Relaxed structures: monolayer SnSe on Mg(0001)

The learned potential PET-MAD placed the sheet on the contact. DFT then relaxed the sheet and the contact's outer planes.

The sheet on a slab of the contact (Mg68Se16Sn16), relaxed in r2SCAN+rVV10:
100
Lattice="8.3263 0 0 0 18.001 0 0 0 27.6203" pbc="T T F"
Mg 6.53 0.353 7.005
Mg 1.143 1.412 7.005
Mg 4.082 2.471 7.005
Mg 7.02 3.53 7.005
Mg 1.633 4.588 7.005
Mg 4.571 5.647 7.005
Mg 7.51 6.706 7.005
Mg 2.122 7.765 7.005
Mg 5.061 8.824 7.005
Mg 8 9.883 7.005
Mg 2.612 10.942 7.005
Mg 5.551 12.001 7.005
Mg 0.163 13.059 7.005
Mg 3.102 14.118 7.005
Mg 6.041 15.177 7.005
Mg 0.653 16.236 7.005
Mg 3.592 17.295 7.005
Mg 0 0 9.626
Mg 2.939 1.059 9.626
Mg 5.877 2.118 9.626
Mg 0.49 3.177 9.626
Mg 3.429 4.236 9.626
Mg 6.367 5.294 9.626
Mg 0.98 6.353 9.626
Mg 3.918 7.412 9.626
Mg 6.857 8.471 9.626
Mg 1.469 9.53 9.626
Mg 4.408 10.589 9.626
Mg 7.347 11.648 9.626
Mg 1.959 12.707 9.626
Mg 4.898 13.765 9.626
Mg 7.836 14.824 9.626
Mg 2.449 15.883 9.626
Mg 5.388 16.942 9.626
Mg 6.53 0.353 12.199
Mg 1.143 1.412 12.199
Mg 4.082 2.471 12.199
Mg 7.02 3.53 12.199
Mg 1.633 4.588 12.199
Mg 4.571 5.647 12.199
Mg 7.51 6.706 12.199
Mg 2.122 7.765 12.199
Mg 5.061 8.824 12.199
Mg 8 9.883 12.199
Mg 2.612 10.942 12.199
Mg 5.551 12.001 12.199
Mg 0.163 13.059 12.199
Mg 3.102 14.118 12.199
Mg 6.041 15.177 12.199
Mg 0.653 16.236 12.199
Mg 3.592 17.295 12.199
Mg 5.892 2.069 14.701
Mg 3.859 7.359 14.748
Mg 6.813 8.402 14.709
Mg 7.339 11.624 14.708
Mg 1.983 12.661 14.714
Mg 2.5 15.869 14.673
Mg 5.463 16.904 14.743
Mg 2.998 1.004 14.786
Mg 0.499 3.121 14.753
Mg 3.421 4.177 14.83
Mg 6.314 5.226 14.784
Mg 0.921 6.264 14.866
Mg 1.402 9.479 14.906
Mg 4.401 10.516 14.929
Mg 7.915 14.772 14.919
Mg 4.911 13.744 14.95
Mg 0.051 17.981 14.963
Sn 2.436 2.838 17.622
Sn 6.552 2.986 17.643
Sn 6.647 7.347 17.586
Sn 2.452 7.529 17.636
Sn 2.417 11.845 17.641
Sn 6.526 12.06 17.649
Sn 2.315 16.533 17.649
Se 4.678 5.26 17.692
Se 0.429 5.516 17.749
Se 0.527 9.732 17.732
Sn 6.528 16.344 17.674
Se 0.44 0.771 17.778
Se 4.518 0.981 17.806
Se 4.546 10.059 17.804
Se 4.616 14.238 17.802
Se 0.319 14.536 17.821
Se 6.639 7.729 20.337
Se 2.465 3.242 20.364
Se 6.724 3.196 20.389
Se 2.574 7.684 20.427
Se 2.427 12.222 20.395
Se 6.686 12.172 20.424
Se 2.501 16.676 20.392
Se 6.582 16.727 20.426
Sn 4.597 5.065 20.5
Sn 0.456 9.529 20.536
Sn 0.36 0.54 20.58
Sn 4.516 0.595 20.588
Sn 0.432 5.112 20.558
Sn 4.598 9.595 20.601
Sn 4.551 14.013 20.597
Sn 0.364 14.093 20.61

The sheet on a slab of the contact (Mg85Se16Sn16), relaxed in r2SCAN+rVV10:
117
Lattice="8.3263 0 0 0 18.001 0 0 0 30.1988" pbc="T T F"
Mg 0 0 7.011
Mg 2.939 1.059 7.011
Mg 5.877 2.118 7.011
Mg 0.49 3.177 7.011
Mg 3.429 4.236 7.011
Mg 6.367 5.294 7.011
Mg 0.98 6.353 7.011
Mg 3.918 7.412 7.011
Mg 6.857 8.471 7.011
Mg 1.469 9.53 7.011
Mg 4.408 10.589 7.011
Mg 7.347 11.648 7.011
Mg 1.959 12.707 7.011
Mg 4.898 13.765 7.011
Mg 7.836 14.824 7.011
Mg 2.449 15.883 7.011
Mg 5.388 16.942 7.011
Mg 6.53 0.353 9.62
Mg 1.143 1.412 9.62
Mg 4.082 2.471 9.62
Mg 7.02 3.53 9.62
Mg 1.633 4.588 9.62
Mg 4.571 5.647 9.62
Mg 7.51 6.706 9.62
Mg 2.122 7.765 9.62
Mg 5.061 8.824 9.62
Mg 8 9.883 9.62
Mg 2.612 10.942 9.62
Mg 5.551 12.001 9.62
Mg 0.163 13.059 9.62
Mg 3.102 14.118 9.62
Mg 6.041 15.177 9.62
Mg 0.653 16.236 9.62
Mg 3.592 17.295 9.62
Mg 0 0 12.206
Mg 2.939 1.059 12.206
Mg 5.877 2.118 12.206
Mg 0.49 3.177 12.206
Mg 3.429 4.236 12.206
Mg 6.367 5.294 12.206
Mg 0.98 6.353 12.206
Mg 3.918 7.412 12.206
Mg 6.857 8.471 12.206
Mg 1.469 9.53 12.206
Mg 4.408 10.589 12.206
Mg 7.347 11.648 12.206
Mg 1.959 12.707 12.206
Mg 4.898 13.765 12.206
Mg 7.836 14.824 12.206
Mg 2.449 15.883 12.206
Mg 5.388 16.942 12.206
Mg 6.53 0.353 14.793
Mg 1.143 1.412 14.793
Mg 4.082 2.471 14.793
Mg 7.02 3.53 14.793
Mg 1.633 4.588 14.793
Mg 4.571 5.647 14.793
Mg 7.51 6.706 14.793
Mg 2.122 7.765 14.793
Mg 5.061 8.824 14.793
Mg 8 9.883 14.793
Mg 2.612 10.942 14.793
Mg 5.551 12.001 14.793
Mg 0.163 13.059 14.793
Mg 3.102 14.118 14.793
Mg 6.041 15.177 14.793
Mg 0.653 16.236 14.793
Mg 3.592 17.295 14.793
Mg 6.902 8.445 17.248
Mg 2.894 0.988 17.285
Mg 3.424 4.206 17.284
Mg 6.392 5.246 17.294
Mg 1.536 9.483 17.324
Mg 1.957 12.64 17.296
Mg 4.888 13.7 17.343
Mg 8.266 17.943 17.329
Mg 7.391 11.577 17.367
Mg 7.813 14.755 17.394
Mg 2.382 15.803 17.387
Mg 5.813 2.061 17.492
Mg 0.486 3.096 17.515
Mg 0.992 6.324 17.537
Mg 3.994 7.347 17.501
Mg 5.324 16.842 17.463
Mg 4.448 10.556 17.55
Sn 6.911 0.148 20.209
Sn 6.876 4.457 20.221
Sn 2.659 4.672 20.225
Sn 2.677 8.958 20.247
Sn 6.793 9.137 20.221
Sn 6.919 13.463 20.186
Sn 2.716 13.603 20.213
Se 0.817 15.881 20.234
Sn 2.786 17.97 20.164
Se 4.974 2.351 20.3
Se 4.907 11.397 20.325
Se 0.665 11.578 20.34
Se 4.889 16.116 20.308
Se 0.674 2.654 20.373
Se 0.742 6.864 20.366
Se 4.783 7.126 20.38
Se 2.776 0.33 22.916
Se 6.938 13.848 22.924
Se 7.027 0.297 23
Se 2.81 4.787 23.001
Se 6.89 4.823 22.974
Se 2.728 9.334 22.994
Se 6.96 9.298 22.964
Se 2.859 13.817 22.964
Sn 0.743 15.678 23.05
Sn 4.915 2.136 23.109
Sn 0.664 11.208 23.131
Sn 4.834 11.153 23.132
Sn 4.904 15.72 23.121
Sn 0.731 2.2 23.17
Sn 0.684 6.62 23.165
Sn 4.825 6.698 23.172
